Relaxed structures from a DFT study of a free-standing (111) film of 5 cation layers cut from monoclinic (P21/c) Hf0.5Zr0.5O2; Hf and Zr in alternate planes, with 4 H2O taken up on each face per 49 Å² cell

They can include metastable forms, forms that only their symmetry keeps from distorting, and reference structures, such as a clean host or a free molecule. Many lattices were held, and may come from another functional. Learned potentials proposed many of the starting structures, and made any amorphous part.

A film (16 H, 10 Hf, 48 O and 10 Zr atoms), relaxed in r2SCAN+rVV10:
84
Lattice="7.2949 0 0 -3.1298 6.7151 0 0 0 30.4" pbc="T T F"
H 4.097 1.519 6.999
H 0.933 6.693 7.047
O 4.654 0.741 7.139
H 0.887 2.825 7.244
H 3.413 4.968 7.183
O 1.731 2.319 7.34
H 2.45 2.986 7.305
H -1.457 3.655 7.543
O 3.895 4.287 7.667
H -1.858 5.763 7.788
O -0.585 3.464 7.927
H -0.47 1.967 8.311
O -1.116 6.133 8.29
O -0.3 1.075 8.766
O 1.647 5.358 8.753
O 3.569 2.054 9.224
Zr 5.069 0.567 9.502
Zr 1.741 1.161 9.462
Hf -0.154 4.639 9.613
Hf 3.219 4.163 9.666
O 1.287 3.173 10.072
O 5.21 4.277 10.218
O 0.051 6.575 10.489
O 3.052 5.941 10.732
O 5.552 1.646 11.21
O 1.112 0.963 11.464
O 3.273 3.357 11.687
O -0.123 4.377 11.849
Zr 5.255 3.407 12.2
Zr 1.389 2.935 12.334
Hf 6.528 0.24 12.469
Hf -0.489 6.457 12.558
O -2.384 5.519 12.916
O 1.498 6.536 13.065
O -0.473 2.193 13.333
O 2.38 1.477 13.596
O 1.861 3.957 14.043
O 4.668 3.245 14.285
O -0.413 5.579 14.496
O 3.45 6.678 14.696
Zr -2.33 5.214 15.138
Zr 1.558 5.695 15.076
Hf 2.82 2.533 15.305
Hf 6.221 2.047 15.364
O 4.323 1.087 15.736
O 0.906 2.149 15.907
O 3.11 4.487 16.182
O -1.334 3.776 16.404
O -1.851 6.256 16.849
O 0.955 5.534 17.126
O 6.292 1.189 17.334
O 2.863 2.248 17.516
Zr 0.972 1.289 17.881
Zr 4.384 0.79 17.97
Hf -0.9 4.81 18.109
Hf 2.527 4.326 18.24
O 0.606 3.39 18.589
O 4.512 4.381 18.732
O 2.502 0.055 18.994
O 2.267 6.084 19.227
O 4.77 1.796 19.7
O 0.435 1.166 19.972
O 2.577 3.44 20.203
O -0.805 4.587 20.363
Zr 0.635 3.118 20.85
Zr 4.561 3.588 20.788
Hf 5.855 0.462 20.916
Hf -1.255 6.579 20.972
O 4.212 5.708 21.2
O 0.795 6.678 21.622
O 6.125 2.373 21.707
H 0.968 5.818 22.115
O 1.6 1.563 22.168
O 1.111 4.29 22.537
H 2.291 1.87 22.767
O 3.935 3.614 22.843
H 1.993 4.102 22.904
H -1.946 4.82 23.121
O -1.21 5.473 23.055
O 6.186 0.183 23.246
H -0.374 4.961 23.178
H 4.351 2.896 23.336
H 3.518 6.049 23.333
H 6.859 0.864 23.401

A film (16 H, 10 Hf, 48 O and 10 Zr atoms), relaxed in r2SCAN+rVV10:
84
Lattice="7.2949 0 0 -3.1298 6.7151 0 0 0 30.7" pbc="T T F"
H 1.227 1.374 7.005
H 4.154 0.001 7.315
O 4.617 0.845 7.433
H 3.929 1.532 7.442
H 3.448 4.894 7.436
O 1.61 2.11 7.498
H 0.871 2.78 7.538
H -1.373 3.711 7.782
O 4.104 4.587 8.07
O -0.517 3.501 8.19
H -1.99 5.681 8.256
O -1.175 6.15 8.605
H -0.489 2.033 8.656
O 1.642 5.384 9.02
O -0.337 1.132 9.101
O 3.53 2.079 9.482
Zr 5.056 0.583 9.794
Zr 1.726 1.161 9.774
Hf 3.222 4.182 9.93
Hf -0.153 4.67 9.903
O 1.283 3.192 10.329
O 5.221 4.258 10.504
O 0.056 6.597 10.797
O 3.053 5.955 11.013
O 5.512 1.644 11.519
O 1.104 0.98 11.765
O 3.265 3.387 11.969
O -0.121 4.387 12.139
Zr 5.252 3.418 12.487
Zr 1.392 2.955 12.623
Hf 6.52 0.248 12.76
Hf -0.489 6.469 12.861
O -2.384 5.53 13.206
O 1.498 6.53 13.363
O -0.477 2.202 13.623
O 2.39 1.495 13.884
O 1.854 3.962 14.342
O 4.666 3.257 14.577
O -0.416 5.595 14.795
O 3.449 6.685 14.99
Zr -2.332 5.222 15.431
Zr 1.559 5.702 15.373
Hf 2.821 2.542 15.6
Hf 6.221 2.056 15.655
O 4.324 1.096 16.029
O 0.907 2.15 16.199
O 3.109 4.494 16.477
O -1.33 3.785 16.696
O -1.856 6.26 17.146
O 0.955 5.543 17.422
O 6.291 1.2 17.628
O 2.863 2.254 17.811
Zr 0.972 1.295 18.175
Zr 4.385 0.798 18.265
Hf -0.899 4.816 18.403
Hf 2.528 4.333 18.537
O 0.608 3.397 18.884
O 4.514 4.383 19.027
O 2.502 0.06 19.289
O 2.271 6.092 19.521
O 4.769 1.802 19.998
O 0.436 1.173 20.267
O 2.578 3.448 20.5
O -0.804 4.592 20.659
Zr 0.637 3.123 21.145
Zr 4.563 3.594 21.085
Hf 5.856 0.468 21.212
Hf -1.253 6.585 21.267
O 4.214 5.714 21.495
O 0.797 6.682 21.917
O 6.127 2.378 22.003
H 0.97 5.822 22.41
O 1.602 1.569 22.464
O 1.111 4.294 22.834
H 2.293 1.875 23.062
O 3.937 3.621 23.14
H 1.993 4.107 23.201
O -1.208 5.48 23.349
H -1.945 4.828 23.417
O 6.189 0.19 23.542
H -0.373 4.967 23.473
H 4.352 2.904 23.634
H 3.517 6.054 23.63
H 6.865 0.868 23.695

A film (16 H, 10 Hf, 48 O and 10 Zr atoms), relaxed in r2SCAN+rVV10:
84
Lattice="7.2949 0 0 -3.1298 6.7151 0 0 0 30.7" pbc="T T F"
H 3.999 0.049 7.043
H 4.152 1.582 7.01
O 4.65 0.762 7.139
H 0.882 2.828 7.245
H 3.409 4.957 7.181
O 1.724 2.319 7.344
H 2.445 2.983 7.306
H -1.466 3.663 7.547
O 3.886 4.273 7.665
H -1.849 5.777 7.772
O -0.592 3.469 7.925
H -0.475 1.97 8.311
O -1.111 6.141 8.285
O -0.306 1.079 8.767
O 1.645 5.36 8.756
O 3.564 2.056 9.23
Zr 5.065 0.566 9.504
Zr 1.736 1.164 9.464
Hf -0.157 4.641 9.612
Hf 3.215 4.165 9.667
O 1.283 3.176 10.074
O 5.207 4.28 10.217
O 0.046 6.575 10.49
O 3.053 5.945 10.731
O 5.545 1.646 11.213
O 1.109 0.966 11.466
O 3.27 3.365 11.689
O -0.127 4.378 11.85
Zr 5.253 3.41 12.2
Zr 1.386 2.937 12.336
Hf 6.526 0.242 12.471
Hf -0.49 6.459 12.56
O -2.386 5.522 12.917
O 1.497 6.534 13.067
O -0.475 2.194 13.333
O 2.383 1.481 13.595
O 1.856 3.957 14.048
O 4.667 3.247 14.285
O -0.415 5.585 14.5
O 3.447 6.678 14.699
Zr -2.333 5.215 15.138
Zr 1.556 5.695 15.081
Hf 2.82 2.535 15.307
Hf 6.218 2.049 15.364
O 4.321 1.089 15.738
O 0.906 2.144 15.905
O 3.111 4.485 16.184
O -1.33 3.78 16.403
O -1.86 6.248 16.856
O 0.956 5.535 17.133
O 6.289 1.201 17.331
O 2.861 2.246 17.521
Zr 0.971 1.285 17.873
Zr 4.389 0.792 17.975
Hf -0.906 4.802 18.117
Hf 2.528 4.326 18.247
O 0.598 3.388 18.595
O 4.516 4.369 18.745
O 2.507 0.048 18.992
O 2.301 6.094 19.215
O 4.769 1.794 19.714
O 0.421 1.144 19.956
O 2.563 3.47 20.206
O -0.808 4.58 20.406
Zr 0.632 3.093 20.847
Zr 4.554 3.575 20.819
Hf 5.862 0.45 20.921
Hf -1.247 6.591 20.961
O 4.238 5.692 21.263
O 0.825 6.632 21.581
O 6.135 2.356 21.734
O 1.681 1.573 22.137
H 0.982 5.758 22.061
H 2.484 2.05 22.495
O 1.023 4.269 22.564
O 3.654 3.183 22.7
H 1.879 4.055 22.973
H -0.342 5 23.173
O -1.104 5.651 23.182
H 3.798 6.221 23.242
O 6.221 0.174 23.254
H 4.315 2.892 23.336
H 6.652 1.032 23.393
H -0.771 6.401 23.69
